Relaxed crystal structures

NH4FeMo2O8 (Pnma), relaxed in r2SCAN+U:
{"group": "Pnma", "cell": {"a": 14.794, "b": 5.67, "c": 8.769}, "sites": [["N", "4c", 0.1178, 0.25, 0.0388], ["H", "4c", 0.0717, 0.25, 0.1263], ["H", "4c", 0.1815, 0.25, 0.085], ["H", "8d", 0.109, 0.1027, 0.9727], ["Fe", "4c", 0.3835, 0.25, 0.1894], ["Mo", "4c", 0.2203, 0.25, 0.4993], ["Mo", "4c", 0.4659, 0.25, 0.7923], ["O", "4c", 0.1354, 0.25, 0.3673], ["O", "4c", 0.3243, 0.25, 0.3926], ["O", "4c", 0.3648, 0.25, 0.6962], ["O", "4c", 0.4486, 0.25, 0.9913], ["O", "8d", 0.0306, 0.501, 0.7695], ["O", "8d", 0.204, 0.5111, 0.6103]]}

La3FeAl2O9 (P-3c1), relaxed in r2SCAN+U:
{"group": "P-3c1", "cell": {"a": 5.448, "c": 13.247}, "sites": [["La", "2a", 0, 0, 0.25], ["La", "4d", "1/3", "2/3", 0.9166], ["Fe", "2b", 0, 0, 0], ["Al", "4d", "1/3", "2/3", 0.1691], ["O", "6f", 0.5459, 0, 0.25], ["O", "12g", 0.8778, 0.6572, 0.9136]]}

Sr2LaMn2FeO9 (P-3c1), relaxed in r2SCAN+U:
{"group": "P-3c1", "cell": {"a": 5.445, "c": 13.323}, "sites": [["La", "2a", 0, 0, 0.25], ["Sr", "4d", "1/3", "2/3", 0.918], ["Fe", "2b", 0, 0, 0], ["Mn", "4d", "1/3", "2/3", 0.1667], ["O", "6f", 0.5361, 0, 0.25], ["O", "12g", 0.8567, 0.6631, 0.9117]]}

Sr2YMn2FeO9 (P-3c1), relaxed in r2SCAN+U:
{"group": "P-3c1", "cell": {"a": 5.422, "c": 13.138}, "sites": [["Y", "2a", 0, 0, 0.25], ["Sr", "4d", "1/3", "2/3", 0.9173], ["Fe", "2b", 0, 0, 0], ["Mn", "4d", "1/3", "2/3", 0.1676], ["O", "6f", 0.575, 0, 0.25], ["O", "12g", 0.8741, 0.6665, 0.9095]]}

Sr2YMn2FeO9 (P-3c1), relaxed in HSE06:
{"group": "P-3c1", "cell": {"a": 5.393, "c": 13.106}, "sites": [["Y", "2a", 0, 0, 0.25], ["Sr", "4d", "1/3", "2/3", 0.9172], ["Fe", "2b", 0, 0, 0], ["Mn", "4d", "1/3", "2/3", 0.1678], ["O", "6f", 0.5725, 0, 0.25], ["O", "12g", 0.8727, 0.6648, 0.909]]}

Ca2LaMn2FeO9 (P-3c1), relaxed in r2SCAN+U:
{"group": "P-3c1", "cell": {"a": 5.397, "c": 13.076}, "sites": [["La", "2a", 0, 0, 0.25], ["Ca", "4d", "1/3", "2/3", 0.9209], ["Fe", "2b", 0, 0, 0], ["Mn", "4d", "1/3", "2/3", 0.166], ["O", "6f", 0.5534, 0, 0.25], ["O", "12g", 0.89, 0.6593, 0.9139]]}

Sr2LuMn2FeO9 (P-3c1), relaxed in r2SCAN+U:
{"group": "P-3c1", "cell": {"a": 5.411, "c": 13.098}, "sites": [["Lu", "2a", 0, 0, 0.25], ["Sr", "4d", "1/3", "2/3", 0.9173], ["Fe", "2b", 0, 0, 0], ["Mn", "4d", "1/3", "2/3", 0.168], ["O", "6f", 0.5847, 0, 0.25], ["O", "12g", 0.8774, 0.667, 0.909]]}

FeRe3O12 (P63/m), relaxed in r2SCAN+U:
{"group": "P6_3/m", "cell": {"a": 8.555, "c": 10.362}, "sites": [["Fe", "2b", 0, 0, 0], ["Re", "6h", 0.2923, 0.0084, 0.25], ["O", "12i", 0.2167, 0.0709, 0.1109], ["O", "6h", 0.5202, 0.106, 0.25], ["O", "6h", 0.2027, 0.7817, 0.25]]}

Sr2LuMn2FeO9 (P21/c), relaxed in r2SCAN+U:
{"group": "P2_1/c", "cell": {"a": 9.315, "b": 5.368, "c": 16.321, "beta": 125.3}, "sites": [["Fe", "2c", 0, 0.5, 0], ["Fe", "2b", 0.5, 0.5, 0.5], ["Mn", "4e", -0.0057, 0.5035, 0.3329], ["Mn", "4e", 0.5002, 0.4967, 0.1681], ["Lu", "4e", 0.247, 0.9875, 0.7669], ["Sr", "4e", 0.2544, 0.9901, 0.0924], ["Sr", "4e", 0.2502, 0.9995, 0.424], ["O", "4e", 0.2506, 0.0969, 0.2471], ["O", "4e", 0.2579, 0.0539, 0.5811], ["O", "4e", 0.2408, 0.0447, 0.9075], ["O", "4e", 0.0474, 0.7183, 0.116], ["O", "4e", 0.0239, 0.7163, 0.4321], ["O", "4e", 0.0358, 0.7269, 0.7682], ["O", "4e", 0.4502, 0.6958, 0.2489], ["O", "4e", 0.4869, 0.7326, 0.5898], ["O", "4e", 0.4579, 0.7338, 0.904]]}

Sr2LuMn2FeO9 (Pnma), relaxed in r2SCAN+U:
{"group": "Pbnm", "cell": {"a": 5.342, "b": 5.397, "c": 23.321}, "sites": [["Fe", "4b", 0.5, 0, 0], ["Mn", "8d", 0.5067, -0.0083, 0.1694], ["Lu", "4c", 0.0083, 0.9336, 0.25], ["Sr", "8d", 0.9981, 0.0052, 0.0808], ["O", "4c", 0.9105, 0.5221, 0.25], ["O", "8d", 0.0338, 0.4902, 0.0906], ["O", "8d", 0.7516, 0.2482, 0.004], ["O", "8d", 0.6925, 0.3017, 0.1648], ["O", "8d", 0.2917, 0.7049, 0.1873]]}

Sr2YMn2FeO9 (P3), relaxed in r2SCAN+U:
{"group": "P3", "cell": {"a": 5.424, "c": 13.133}, "sites": [["Sr", "1a", 0, 0, 0], ["Sr", "1a", 0, 0, 0.4933], ["Sr", "1b", "1/3", "2/3", 0.1667], ["Sr", "1c", "2/3", "1/3", 0.3292], ["Y", "1b", "1/3", "2/3", 0.6571], ["Y", "1c", "2/3", "1/3", 0.8352], ["Mn", "1a", 0, 0, 0.2478], ["Mn", "1a", 0, 0, 0.7468], ["Mn", "1b", "1/3", "2/3", 0.4141], ["Mn", "1b", "1/3", "2/3", 0.9093], ["Fe", "1c", "2/3", "1/3", 0.0815], ["Fe", "1c", "2/3", "1/3", 0.5804], ["O", "3d", 0.0169, 0.473, 0.5038], ["O", "3d", 0.09, 0.34, 0.822], ["O", "3d", 0.1372, 0.8032, 0.3324], ["O", "3d", 0.3253, 0.1373, 0.1638], ["O", "3d", 0.3303, 0.2421, 0.6708], ["O", "3d", 0.461, 0.4597, 0.9836]]}

Sr2YMn2FeO9 (P21/c), relaxed in r2SCAN+U:
{"group": "P2_1/c", "cell": {"a": 9.334, "b": 5.398, "c": 16.26, "beta": 125.23}, "sites": [["Fe", "2c", 0, 0.5, 0], ["Fe", "2b", 0.5, 0.5, 0.5], ["Mn", "4e", 0.996, 0.5033, 0.3328], ["Mn", "4e", 0.5003, 0.4972, 0.1681], ["Y", "4e", 0.2466, 0.9922, 0.7618], ["Sr", "4e", 0.2524, 0.9921, 0.09], ["Sr", "4e", 0.2514, 0.9999, 0.4236], ["O", "4e", 0.2504, 0.0829, 0.2479], ["O", "4e", 0.2578, 0.0506, 0.5845], ["O", "4e", 0.2414, 0.0427, 0.908], ["O", "4e", 0.0404, 0.7262, 0.111], ["O", "4e", 0.0222, 0.7231, 0.4291], ["O", "4e", 0.0322, 0.7289, 0.7665], ["O", "4e", 0.4561, 0.7045, 0.2488], ["O", "4e", 0.4866, 0.7338, 0.5897], ["O", "4e", 0.4632, 0.7333, 0.9059]]}
